Relaxed structures: Zr3Rh on amorphous Al2O3

The learned potential PET-MAD made the oxide and the electrode by melting and quenching. DFT then relaxed the atoms toward forces of 0.1 eV/Å.

A periodic stack of oxide and electrode (Al58O87Rh15Zr43), relaxed in r2SCAN:
203
Lattice="10.5 0 0 0 10.5 0 0 0 26.2581" pbc="T T T"
O 10.295 10.321 0.049
O 7.826 8.604 0.194
Al 10.197 3.558 0.415
O 2.046 6.131 0.545
O 7.282 5.872 0.613
Al 0.412 6.536 0.767
O 4.538 1.873 1.145
O 1.468 3.363 1.075
O 4.349 4.798 1.105
O 9.36 2.135 1.194
O 6.815 3.411 1.258
O 2.699 9.76 1.398
Al 5.174 0.093 1.459
O 6.937 0.426 1.452
O 10.092 5.106 1.497
Al 10.188 0.607 1.637
Al 7.68 1.982 1.733
Al 5.133 3.359 1.831
Al 7.535 9.199 1.85
Al 3.017 5.689 1.884
O 5.803 8.795 2.042
O 0.455 7.825 2.093
O 1.139 1.177 2.358
Al 7.36 6.064 2.353
Al 2.062 8.504 2.435
O 3.35 7.334 2.574
O 8.193 7.629 2.704
O 8.998 10.137 2.71
Al 1.61 2.97 2.839
Al 2.715 0.503 2.954
O 4.489 0.138 3.141
O 5.83 6.209 3.19
Al 4.971 7.748 3.211
O 2.398 4.739 3.292
O 8.1 4.774 3.291
Al 9.844 4.807 3.279
O 7.808 2.056 3.487
O 5.551 3.54 3.511
Al 9.773 7.74 3.472
O 2.839 2.102 3.794
O 0.14 3.345 3.768
O 1.879 9.614 3.83
Al 8.353 0.563 4.242
O 10.225 6.202 4.228
Al 7.353 3.559 4.408
Al 5.173 4.995 4.419
O 5.125 8.527 4.826
Al 5.192 10.315 4.751
O 9.969 0.818 4.94
O 4 6.289 4.866
O 10.17 8.501 5.01
Al 2.598 5.194 5.065
Al 0.653 9.954 5.103
O 6.889 0.197 5.169
Al 10.284 2.551 5.431
Al 3.148 2.234 5.583
O 8.716 3.342 5.587
O 3.845 3.946 5.608
O 6.398 4.563 5.622
O 3.916 0.582 5.703
O 1.452 2.702 6.007
Al 10.497 6.881 6.047
Al 4.546 7.422 6.149
O 1.622 6.115 6.154
O 1.427 10.233 6.607
O 9.13 6.128 6.897
Al 5.145 4.207 7.031
O 3.606 8.473 7.198
O 4.901 6.114 7.3
Al 3.126 10.332 7.272
Zr 8.355 4.304 7.528
Zr 6.891 0.678 7.579
Zr 1.47 2.366 8.175
Zr 2.28 6.859 8.31
Zr 0.097 9.862 8.333
Rh 6.391 3.108 8.82
Zr 9.431 7.113 8.83
Rh 8.002 9.42 8.926
Zr 4.949 9.105 9.064
Zr 4.287 1.61 9.256
Rh 2.978 4.138 9.304
Zr 5.309 5.693 9.409
Zr 9.184 1.98 9.489
Zr 0.355 4.689 9.947
Zr 2.223 10.131 10.327
Zr 6.812 0.53 10.837
Zr 8.15 4.79 10.763
Rh 3.728 7.536 10.924
Zr 6.908 7.877 11.06
Zr 1.143 7.339 11.294
Zr 1.036 2.273 11.388
Zr 9.857 9.863 11.44
Zr 3.017 4.924 11.849
Zr 6.005 3.292 11.893
Rh 4.834 9.846 11.914
Rh 9.229 6.872 11.951
Rh 5.562 5.726 12.181
Zr 3.642 1.741 12.556
Zr 8.701 1.943 12.695
Zr 0.035 4.672 13.441
Zr 7.767 9.19 13.443
Zr 2.385 9.548 13.38
Rh 2.223 6.797 13.797
Zr 4.843 7.686 13.839
Zr 7.615 5.921 14.001
Zr 5.86 0.493 14.24
Zr 0.749 1.584 14.326
Rh 2.312 3.713 14.316
Zr 10.212 7.725 14.517
Zr 4.784 4.324 14.713
Zr 8.04 3.016 15.165
Zr 3.427 1.222 15.677
Zr 9.193 0.027 15.881
Zr 7.051 8.181 16.117
Rh 1.286 9.343 16.07
Rh 4.713 6.5 16.244
Rh 9.34 5.512 16.406
Zr 1.793 6.041 16.359
Rh 5.733 2.682 16.527
Rh 0.65 3.121 16.544
Zr 3.885 8.86 17.139
Zr 6.643 0.412 17.372
Zr 6.758 5.103 17.384
Zr 3.252 3.698 17.517
Zr 9.946 7.915 17.6
Zr 1.221 0.783 17.783
Zr 8.884 2.706 17.796
Rh 3.876 1.112 18.192
Al 0.109 4.982 18.685
O 3.948 8.531 19.165
O 6.534 5.077 19.316
O 3.213 4.016 19.551
Al 5.423 9.452 19.576
O 9.65 8.422 19.732
O 7.116 10.346 19.659
O 8.459 2.51 19.819
Al 2.634 5.735 19.773
Al 2.13 2.625 19.912
O 6.529 7.891 19.889
O 0.502 3.596 20.015
O 1.899 7.366 20.18
Al 7.999 8.832 20.161
O 0.802 1.162 20.308
Al 5.924 6.285 20.334
O 10.112 5.851 20.474
Al 7.373 1.353 20.602
O 4.181 6.312 20.713
Al 9.912 2.183 20.828
Al 0.264 7.456 20.762
Al 3.347 8.295 20.847
O 4.874 9.573 21.287
O 5.914 1.8 21.368
O 8.849 0.807 21.536
O 2.835 2.052 21.528
O 2.257 9.573 21.496
Al 0.332 4.712 21.644
O 2.037 5.11 21.628
Al 1.734 0.674 21.734
O 7.978 8.735 21.951
Al 4.466 2.367 22.131
O 6.496 6.113 22.09
O 10.286 3.111 22.32
Al 3.507 5.641 22.373
O 4.728 4.104 22.453
O 3.2 7.607 22.594
O 0.378 7.772 22.553
Al 5.394 10.229 22.844
Al 6.903 7.663 22.864
Al 8.658 10.205 22.922
Al 6.346 4.58 23.035
Al 1.782 8.816 23.052
O 7.722 3.438 23.181
O 1.006 0.164 23.294
O 10.009 5.389 23.306
O 7.003 0.252 23.37
O 4.522 1.183 23.56
O 5.522 8.536 23.588
Al 9.514 3.729 23.817
Al 9.705 7.097 23.825
Al 7.491 1.828 23.986
O 9.38 9.069 24.046
O 3.574 5.852 24.149
O 9.155 1.278 24.192
O 7.825 7.011 24.232
Al 4.047 7.634 24.273
O 2.669 8.814 24.704
Al 0.332 0.98 24.755
O 6.053 4.835 24.792
O 0.511 2.919 25.049
O 6.489 2.309 25.305
O 3.736 3.291 25.28
Al 4.802 1.738 25.369
O 8.876 4.009 25.521
Al 4.413 5.139 25.51
O 2.048 1.031 25.574
O 10.2 7.306 25.627
O 5.061 7.062 25.705
Al 9.4 8.916 25.737
Al 2.161 2.778 25.815
Al 6.844 7.189 25.759
Al 2.937 10.054 25.925
Al 7.19 4.179 25.972
O 4.653 10.459 25.956

A periodic stack of oxide and electrode (Al58O87Rh15Zr43), relaxed in r2SCAN:
203
Lattice="10.5 0 0 0 10.5 0 0 0 26.6735" pbc="T T T"
O 6.076 3.546 0.334
Al 2.731 6.157 0.306
Al 0.207 0.742 0.443
O 8.851 4.839 0.395
Al 5.672 1.851 0.594
O 3.37 4.401 0.619
O 6.116 6.042 0.588
O 3.891 1.547 0.7
O 1.571 10.088 0.867
Al 3.423 10.308 0.879
Al 2.714 2.839 0.998
O 0.985 6.218 1.113
Al 7.198 4.764 1.157
Al 5.522 7.7 1.205
Al 0.985 8.119 1.154
O 9.614 8.26 1.255
Al 9.961 5.524 1.642
O 3.873 6.938 1.59
O 4.804 9.548 1.711
O 10.04 1.397 1.933
O 6.152 1.4 2.214
O 8.039 9.883 2.547
O 8.661 6.235 2.638
O 2.15 2.669 2.656
O 6.502 7.834 2.666
O 7.243 4.114 2.768
O 0.052 4.368 2.813
Al 8.361 8.055 2.774
O 1.831 8.166 2.785
Al 6.238 10.141 2.758
Al 0.388 2.655 2.894
Al 3.186 6.908 3.255
Al 9.128 0.632 3.385
Al 6.475 2.689 3.535
O 2.559 5.313 3.725
O 4.737 3.015 4
O 7.785 1.591 4.126
Al 2.921 3.47 4.137
Al 7.911 5.155 4.128
O 10.285 1.852 4.299
Al 1.121 8.779 4.271
O 10.199 9.832 4.316
Al 0.736 5.269 4.412
O 5.971 9.652 4.445
Al 6.193 7.773 4.529
O 8.214 7.938 4.524
O 4.216 7.584 4.613
O 0.892 7.106 4.948
O 9.468 5.122 5.041
O 6.532 6.022 4.99
O 1.361 3.744 5.148
O 3.011 1.81 5.335
O 7.072 3.651 5.256
O 2.328 9.57 5.325
Al 4.625 2.386 5.734
Al 0.345 2.472 5.83
Al 7.746 2.067 5.948
Al 3.559 8.475 6.057
Al 6.36 10.112 6.137
Al 9.872 10.211 6.097
O 5.987 1.381 6.165
Al 8.413 7.734 6.222
O 8.216 0.257 6.297
O 4.462 4.003 6.423
Al 6.142 4.777 6.397
Al 2.462 0.545 6.467
O 6.784 8.342 6.512
O 0.646 0.879 6.603
O 9.311 2.92 6.621
Al 0.799 7.266 6.75
O 9.962 8.548 6.752
Al 9.432 4.798 6.852
O 4.718 9.513 6.954
O 0.568 5.597 7.147
O 8.516 6.324 7.196
O 2.384 7.834 7.269
Zr 5.772 7.757 8.351
Zr 4.092 4.094 8.549
Rh 6.651 3.79 8.83
Rh 3.43 6.485 8.887
Zr 4.36 0.275 8.984
Zr 1.393 1.196 9.091
Zr 9.249 2.969 9.142
Zr 0.853 4.987 9.179
Zr 8.163 5.844 9.216
Zr 2.17 8.761 9.343
Zr 9.621 9.353 9.746
Zr 7.312 1.233 10.147
Rh 6.925 9.125 10.176
Rh 5.486 5.681 10.489
Rh 2.238 3.03 10.687
Rh 10.364 7.135 10.957
Zr 4.544 8.229 11.117
Zr 5.047 3.012 11.426
Rh 7.608 4.083 11.473
Zr 2.65 5.822 11.501
Zr 3.109 0.483 11.761
Zr 10.424 1.505 11.897
Zr 7.766 7.006 11.897
Zr 10.1 4.721 12.18
Zr 1.095 8.925 12.446
Zr 5.915 0.073 12.569
Zr 8.626 9.669 12.581
Zr 5.199 5.612 13.176
Zr 7.777 2.243 13.395
Zr 2.506 3.343 13.387
Rh 1.9 0.751 14.143
Zr 3.906 9.041 14.11
Zr 10 7.23 14.422
Zr 7.926 5.116 14.503
Zr 9.964 0.161 14.825
Zr 6.857 7.779 14.767
Zr 4.601 1.429 14.885
Zr 2.582 6.244 14.871
Zr 0.048 3.582 15.122
Rh 4.937 3.845 15.085
Rh 1.502 8.771 15.645
Zr 7.065 10.341 15.75
Zr 7.333 2.881 16.349
Rh 2.502 3.779 16.514
Zr 5.357 5.844 16.609
Zr 1.954 1.118 16.664
Rh 0.517 6.065 16.674
Rh 9.476 1.19 17.238
Zr 3.717 8.551 17.165
Rh 5.079 0.438 17.398
Zr 8.505 5.89 17.503
Zr 10.02 8.851 17.55
Zr 4.655 2.833 18.047
Zr 6.767 8.335 18.099
Zr 0.043 3.444 18.237
Zr 2.467 5.791 18.255
Rh 7.773 3.646 18.692
Zr 7.354 0.826 19.027
O 2.85 7.926 19.056
Al 10.299 0.73 19.446
O 0.395 9.497 19.792
Al 4.498 7.513 19.901
O 0.471 2.317 19.959
O 6.301 7.507 19.972
Al 5.998 4.836 20.074
O 1.788 5.075 20.094
O 5.194 3.114 20.162
O 4.366 5.716 20.342
Al 0.23 6.104 20.479
Al 2.055 8.91 20.484
O 8.949 0.437 20.675
O 9.299 7.19 20.926
Al 9.348 9.084 21.006
O 3.927 8.721 21.122
Al 7.529 7.098 21.168
O 1.397 7.419 21.242
Al 3.169 4.668 21.287
O 6.61 0.807 21.372
Al 0.48 3.108 21.516
Al 5.54 2.287 21.743
O 2.182 3.22 21.847
O 6.812 5.573 21.756
O 2.063 10.238 21.844
O 10.418 4.799 21.865
O 7.661 8.706 21.901
Al 8.339 1.546 22.132
O 4.268 1.139 22.534
O 10.102 1.878 22.504
O 7.151 2.936 22.518
O 4.482 3.719 22.486
Al 3.77 9.818 22.517
O 10.116 9.467 22.577
Al 6.787 10 22.62
O 2.992 5.725 22.781
Al 2.076 7.189 22.828
Al 0.779 0.313 23.001
Al 3.164 2.414 23.065
Al 6.987 4.569 23.234
Al 10.214 5.374 23.497
O 7.917 0.487 23.611
O 2.975 8.492 23.616
O 0.516 6.938 23.728
O 5.444 9.571 23.663
O 1.753 1.55 23.889
Al 4.016 4.892 23.974
O 8.539 5.039 24.054
Al 10.174 8.515 24.059
O 5.746 4.757 24.529
O 3.104 3.455 24.596
O 0.875 9.731 24.667
O 0.316 4.237 24.799
Al 1.478 2.898 25.001
O 8.892 8.111 25.084
Al 2.398 8.991 25.192
Al 8.039 1.005 25.301
Al 5.576 9.724 25.444
O 8.687 2.526 25.524
Al 9.134 4.124 25.481
O 3.792 5.958 25.492
O 6.337 0.809 25.94
O 3.846 9.768 25.891
Al 5.062 4.918 26.299
O 9.163 0.041 26.352
O 2.028 7.795 26.391
O 6.598 8.69 26.568
Al 8.505 8.845 26.57
O 1.264 2.247 26.652

A periodic stack of oxide and electrode (Al58O87Rh15Zr43), relaxed in r2SCAN:
203
Lattice="10.5 0 0 0 10.5 0 0 0 27.1645" pbc="T T T"
O 0.075 7.371 0.003
O 4.878 2.31 0.102
O 4.259 5.257 0.09
O 7.062 3.94 0.178
Al 6.215 8.572 0.224
O 6.175 10.269 0.375
Al 5.387 3.957 0.487
O 0.716 1.626 0.608
O 7.907 8.083 0.647
Al 0.882 3.402 0.75
Al 2.697 5.253 0.946
O 4.67 7.976 0.851
Al 5.978 1.247 1.161
O 0.812 9.553 1.218
Al 8.172 3.496 1.418
O 2.467 3.626 1.647
O 9.918 3.868 1.629
O 2.023 6.605 1.834
Al 0.636 7.801 1.78
O 7.645 1.779 1.859
Al 1.032 0.592 2.054
O 5.077 4.03 2.255
O 6.389 6.928 2.536
O 9.634 6.885 2.486
Al 4.744 7.655 2.543
Al 8.033 7.707 2.45
O 4.979 1.438 2.626
Al 3.657 2.794 2.73
O 7.873 4.698 2.675
O 2.55 1.069 2.776
Al 6.215 5.18 2.997
Al 8.403 0.708 3.094
Al 9.666 5.133 3.137
O 8.002 9.443 3.074
O 10.183 0.8 3.158
Al 3.964 0.314 3.523
O 3.979 6.398 3.514
O 4.555 9.119 3.585
O 0.93 5.022 3.688
Al 2.134 6.44 3.689
O 1.269 8.029 3.732
O 3.234 3.318 4.446
O 6.065 5.166 4.713
O 7.929 7.335 4.672
O 8.325 1.128 4.863
O 9.047 4.839 4.897
Al 8.074 9.044 4.853
Al 10.291 0.852 4.986
Al 1.623 3.995 4.992
O 4.06 0.914 5.159
O 0.34 2.58 5.207
Al 0.745 8.782 5.248
Al 5.069 8.856 5.311
O 9.668 9.561 5.312
Al 4.463 5.754 5.384
Al 7.597 5.778 5.414
O 2.601 5.886 5.401
O 6.579 9.755 5.494
O 1.399 10.472 5.465
Al 4.288 2.641 5.892
O 6.092 2.455 6.11
Al 9.795 3.762 6.091
O 5.171 7.256 6.067
Al 7.043 0.893 6.263
O 3.733 9.217 6.362
Al 2.885 0.244 6.463
O 4.349 4.37 6.619
O 0.815 4.584 6.556
O 0.713 7.622 6.56
Al 1.691 6.133 6.973
O 7.42 5.235 7.071
O 3.185 1.921 7.235
O 8.707 2.97 7.191
Al 6.857 3.452 7.476
Zr 4.523 8.135 8.044
Zr 0.581 8.281 8.602
Zr 4.1 4.663 8.703
Rh 6.676 0.576 8.822
Zr 1.521 1.683 8.808
Zr 8.828 1.985 9.059
Zr 7.687 5.769 9.083
Zr 4.361 1.297 9.164
Rh 2.676 6.763 9.157
Rh 2.532 9.768 9.454
Zr 7.85 9.029 9.74
Rh 5.447 6.66 10.072
Zr 0.936 5.065 10.309
Rh 10.131 10.232 10.329
Zr 6.269 3.446 10.474
Rh 9.606 7.108 10.547
Rh 2.894 3.075 10.699
Rh 0.101 2.45 10.991
Zr 4.897 9.149 11.041
Zr 2.029 7.874 11.685
Zr 1.985 0.451 11.768
Zr 7.566 1.005 11.776
Zr 3.812 5.314 11.943
Zr 7.247 6.7 12.031
Zr 8.777 3.914 12.116
Zr 9.638 8.891 12.558
Zr 4.519 2.08 12.691
Zr 1.472 3.475 13.173
Rh 4.014 10.059 13.341
Zr 0.142 6.227 13.471
Zr 6.693 9.447 13.74
Zr 10.074 1.135 13.755
Zr 4.858 7.449 13.915
Zr 6.114 4.51 13.976
Rh 2.308 1.36 14.625
Zr 1.498 8.966 14.653
Zr 6.86 1.657 14.871
Zr 2.795 5.766 14.996
Zr 8.072 6.644 15.135
Zr 9.446 3.873 15.236
Zr 4.094 2.947 15.781
Zr 9.02 9.628 15.787
Zr 4.141 10.259 15.894
Rh 1.358 3.664 16.27
Rh 5.137 5.688 16.501
Zr 6.339 8.236 16.679
Zr 0.933 0.974 16.785
Zr 0.293 6.595 16.811
Rh 8.752 1.77 16.901
Zr 6.921 3.988 17.012
Rh 0.866 9.011 17.482
Zr 3.308 7.848 17.628
Zr 6.566 0.414 17.913
Zr 2.807 4.897 18.081
Rh 8.619 5.88 18.314
Zr 9.958 3.669 18.452
Zr 8.819 8.469 18.663
Zr 5.709 6.322 18.995
Al 1.427 9.306 19.872
O 5.932 0.003 20.012
O 4.301 7.803 19.957
Al 7.587 4.106 20.098
O 2.474 5.031 20.247
O 9.123 3.213 20.3
Al 2.922 6.744 20.537
O 2.992 10.176 20.522
O 1.048 2.478 20.717
O 1.432 7.686 20.667
Al 4.615 9.441 20.656
O 0.483 0.104 20.83
O 6.479 2.745 20.775
Al 9.117 6.525 20.803
O 8.962 8.38 20.826
Al 6.885 1.025 21.112
O 3.458 2.47 21.108
O 8.59 0.692 21.195
Al 2.148 1.062 21.251
Al 9.904 1.952 21.26
Al 2.146 3.7 21.295
O 5.192 5.035 21.356
O 7.799 5.443 21.397
Al 4.939 3.287 21.5
Al 9.679 9.714 21.793
O 10.124 6.36 22.314
O 2.985 6.889 22.375
O 4.932 9.008 22.354
Al 1.194 7.318 22.541
Al 6.507 5.243 22.558
O 6.122 0.923 22.679
O 0.677 8.945 22.748
O 1.863 0.979 23.025
O 10.065 2.568 22.969
O 2.032 3.924 23.056
O 4.79 3.329 23.33
Al 4.363 7.441 23.338
O 7.172 3.786 23.417
O 6.172 6.809 23.353
O 9.421 10.321 23.477
Al 5.36 10.099 23.768
Al 6.165 2.24 23.928
Al 0.707 10.3 23.899
Al 1.272 2.436 23.951
Al 8.759 3.19 24.024
Al 3.46 4.202 24.135
Al 9.798 6.084 24.068
O 0.936 6.619 24.412
O 6.955 9.47 24.486
O 4.049 5.851 24.604
Al 7.033 7.697 24.604
O 4.152 8.795 24.628
O 7.803 1.799 24.749
Al 8.357 0.11 24.819
O 5.029 1.058 24.822
O 9.501 4.552 24.761
O 8.722 7.333 24.978
O 0.494 1.306 25.111
O 2.824 2.885 25.213
O 1.202 9.387 25.359
Al 2.866 9.118 25.832
Al 3.816 1.584 25.983
O 6.033 7.395 26.014
Al 1.226 6.537 26.121
Al 4.395 6.698 26.209
O 9.302 9.985 26.236
O 2.754 7.403 26.393
Al 0.645 0.213 26.544
O 2.914 0.214 26.58
Al 9.181 8.226 26.561
O 1.397 4.903 26.923

A periodic stack of oxide and electrode (Al58O87Rh15Zr43), relaxed in r2SCAN:
203
Lattice="10.5 0 0 0 10.5 0 0 0 27.1397" pbc="T T T"
O 4.736 3.068 0.146
Al 3.884 1.507 0.154
O 5.299 0.251 0.409
O 5.912 7.821 0.387
Al 4.661 9.11 0.535
O 9.056 3.833 0.64
Al 9.559 5.549 0.552
Al 9.97 9.951 0.603
Al 7.017 0.346 0.801
Al 6.297 3.506 0.834
Al 2.416 5.66 0.785
O 10.052 1.122 0.98
O 7.309 2.061 0.977
O 2.5 7.388 1.104
O 8.384 6.563 1.207
O 1.336 9.716 1.187
O 0.68 5.379 1.266
Al 1.402 1.125 1.523
Al 6.736 6.659 1.606
Al 9.079 2.393 1.703
O 5.887 5.064 1.708
O 9.625 8.914 1.946
O 3.243 1.474 1.951
O 4.2 9.265 2.241
O 2.893 4.848 2.316
O 0.726 2.738 2.361
O 7.083 9.978 2.401
Al 3.107 7.932 2.667
Al 1.19 4.396 2.755
Al 8.262 8.7 3.01
Al 4.605 5.133 3.117
Al 0.449 9.249 3.145
O 6.98 7.503 3.17
O 0.921 0.427 3.342
O 8.426 2.243 3.291
O 4.368 6.911 3.26
Al 5.497 9.922 3.274
Al 3.914 2.051 3.491
O 5.45 1.089 3.792
O 4.788 3.512 3.777
O 1.724 8.094 3.755
Al 0.812 2.024 4.063
O 9.512 8.727 4.288
Al 7.209 1.623 4.357
O 0.498 4.215 4.373
O 5.842 5.486 4.5
Al 5.769 7.217 4.535
O 2.503 2.483 4.559
O 5.45 9 4.747
O 2.701 5.667 5.159
O 7.852 0.243 5.297
Al 1.874 7.17 5.356
O 10.237 1.991 5.467
Al 5.668 4.042 5.45
O 6.903 2.778 5.638
Al 2.632 3.993 5.691
Al 10.319 3.692 5.94
O 0.23 6.954 6.04
Al 9.803 8.446 5.993
Al 9.335 0.697 6.269
O 4.196 3.665 6.444
O 0.163 9.97 6.399
O 2.496 8.394 6.501
Zr 6.597 9.309 6.512
O 1.316 3.843 6.937
O 9.12 4.263 7.037
O 6.461 4.763 6.986
O 8.48 8.831 7.061
Al 7.615 3.224 7.319
Al 6.557 6.512 7.521
O 8.55 1.556 7.584
Al 1.451 9.513 7.621
Zr 3.898 7.65 7.879
Zr 0.158 5.968 7.971
O 2.383 0.466 8.078
Zr 4.761 4.437 8.373
Zr 4.3 1.067 8.513
Al 1.698 3.566 8.811
Rh 5.622 9.36 8.93
Zr 8.551 8.081 9.083
Zr 7.659 0.838 9.343
Rh 2.772 5.88 9.461
Rh 0.556 8.257 9.563
Rh 6.263 2.84 9.822
Zr 8.194 4.946 9.881
Zr 1.893 0.58 10.273
Zr 5.694 6.909 10.311
Zr 2.843 8.217 10.737
Zr 3.442 3.202 10.937
Zr 0.604 5.55 10.89
Zr 10.254 2.584 11.139
Rh 7.274 9.467 11.347
Zr 4.856 0.264 11.539
Zr 9.926 9.873 11.665
Zr 6.243 4.589 12.095
Zr 8.412 7.128 12.068
Zr 7.572 1.865 12.362
Zr 3.516 5.833 12.715
Rh 2.415 1.474 12.89
Rh 0.7 7.121 12.897
Zr 5.546 8.029 13.2
Zr 9.068 4.459 13.349
Zr 2.259 9.316 13.345
Zr 1.494 4.033 13.576
Zr 4.49 2.903 13.941
Zr 10.336 1.431 14.184
Zr 7.727 9.982 14.203
Rh 10.253 9.206 14.564
Zr 6.013 5.38 14.967
Zr 4.699 10.429 15.002
Zr 8.919 7.102 15.155
Zr 1.499 6.714 15.34
Rh 3.97 7.446 15.263
Zr 7.356 2.519 15.459
Rh 3.263 4.616 15.808
Rh 2.123 9.999 15.837
Zr 2.187 2.159 16.155
Zr 10.185 4.061 16.264
Zr 6.337 8.192 16.389
Rh 8.595 9.442 17.071
Rh 4.11 0.8 17.42
Zr 7.555 5.534 17.567
Zr 0.578 8.773 17.649
Zr 9.773 1.355 17.676
Rh 4.869 6.188 17.698
Zr 3.514 8.571 17.694
Zr 4.909 3.381 17.762
Zr 6.61 0.489 17.86
Rh 7.674 2.925 17.981
Zr 2.317 5.209 18.161
Zr 1.992 0.807 19.01
Al 8.764 7.961 19.093
Al 9.803 4.78 19.235
O 8.648 6.174 19.214
O 3.439 3.666 19.392
O 0.046 8.067 19.576
O 0.062 1.597 19.687
O 0.956 5.26 19.823
Al 5.069 6.422 20.139
O 8.044 8.417 20.644
O 9.043 3.997 20.758
Al 9.519 2.243 20.947
Al 3.257 2.923 20.954
O 6.515 5.801 21.048
O 2.636 1.269 21.062
O 3.491 6.271 21.14
Al 0.887 8.377 21.053
Al 1.881 5.535 21.272
O 5.303 7.905 21.451
O 2.518 9.029 21.543
O 8.343 1.022 21.642
Al 8.533 9.779 21.659
Al 7.786 4.829 21.786
Al 7.011 7.495 21.827
O 2.153 3.944 21.947
O 10.318 9.523 21.926
O 1.172 6.928 22.104
Al 3.7 7.777 22.147
Al 2.861 0.084 22.301
O 4.401 2.923 22.285
O 10.07 2.403 22.648
O 7.285 9.15 22.798
O 7.332 3.496 22.865
O 8.088 6.32 22.857
O 4.404 10.333 23.109
Al 8.466 1.801 23.438
Al 5.782 2.829 23.375
Al 3.154 3.876 23.499
Al 6.124 10.173 23.585
Al 0.171 9.643 23.654
O 10.468 5.254 23.823
O 1.746 0.056 23.889
O 6.689 1.321 23.863
Al 0.123 3.496 23.891
O 2.72 5.565 23.898
Al 1.158 6.599 23.944
O 3.502 8.024 23.935
O 10.298 7.899 24.072
O 9.234 0.004 24.249
O 1.789 2.922 24.379
Al 9.068 6.521 24.351
O 4.676 3.68 24.518
Al 3.924 9.639 24.815
O 9.169 2.871 24.881
O 5.693 9.23 25.064
Al 2.148 1.403 25.204
Al 3.437 6.596 25.176
O 5.252 6.324 25.312
O 7.973 7.753 25.26
O 3.807 0.883 25.436
Al 8.89 9.251 25.505
O 1.735 7.108 25.683
Al 6.285 7.675 25.73
O 9.192 5.536 25.923
Al 4.97 4.52 26.024
Al 8.457 3.92 26.073
O 0.052 9.154 26.272
O 6.75 4.2 26.365
O 3.39 8.997 26.444
O 3.431 5.308 26.567
Al 1.701 8.477 26.939
O 2.006 1.562 26.952
O 8.222 10.025 26.956
